Relaxed structures: Ti2TaVN2

Superlattices of Ti2TaVN2 and Zr2TaVN2 were built with (110) interfaces. Each has n planes of Ti and then n of Zr, and n was varied. Each stands free: its atoms and lattice relaxed, so the two kinds of layer share one in-plane lattice. The two pure crystals are given unstrained, in the same structure.

ZrTiTaVN2 (Pmm2), 1 + 1 superlattice, relaxed in PBEsol (VASP):
{"group": "Pmm2", "cell": {"a": 4.488, "b": 4.489, "c": 7.492}, "sites": [["N", "1a", 0, 0, 0.1499], ["N", "1b", 0, 0.5, 0.8569], ["N", "1c", 0.5, 0, 0.8632], ["N", "1d", 0.5, 0.5, 0.1423], ["Ta", "1b", 0, 0.5, 0.5783], ["Ta", "1c", 0.5, 0, 0.5803], ["Ti", "1c", 0.5, 0, 0.1415], ["Ti", "1d", 0.5, 0.5, 0.8685], ["V", "1a", 0, 0, 0.4072], ["V", "1d", 0.5, 0.5, 0.4026], ["Zr", "1a", 0, 0, 0.8598], ["Zr", "1b", 0, 0.5, 0.1494]]}

ZrTiTaVN2 (Pma2), 2 + 2 superlattice, relaxed in PBEsol (VASP):
{"group": "Pma2", "cell": {"a": 4.49, "b": 8.923, "c": 7.513}, "sites": [["N", "2c", 0.25, 0.1326, 0.1505], ["N", "2c", 0.25, 0.3829, 0.8643], ["N", "2c", 0.25, 0.6175, 0.1412], ["N", "2c", 0.25, 0.867, 0.8564], ["Ta", "2c", 0.25, 0.3804, 0.584], ["Ta", "2c", 0.25, 0.8695, 0.5761], ["Ti", "2c", 0.25, 0.3799, 0.139], ["Ti", "2c", 0.25, 0.6197, 0.8716], ["V", "2c", 0.25, 0.1297, 0.4096], ["V", "2c", 0.25, 0.6193, 0.3987], ["Zr", "2c", 0.25, 0.1298, 0.8574], ["Zr", "2c", 0.25, 0.8704, 0.1512]]}

Zr2TaVN2 (P4mm), relaxed in PBEsol (VASP):
{"group": "P4mm", "cell": {"a": 3.255, "c": 7.541}, "sites": [["N", "1a", 0, 0, 0.1509], ["N", "1b", 0.5, 0.5, 0.8561], ["Ta", "1b", 0.5, 0.5, 0.5742], ["V", "1a", 0, 0, 0.4115], ["Zr", "1a", 0, 0, 0.8555], ["Zr", "1b", 0.5, 0.5, 0.1519]]}
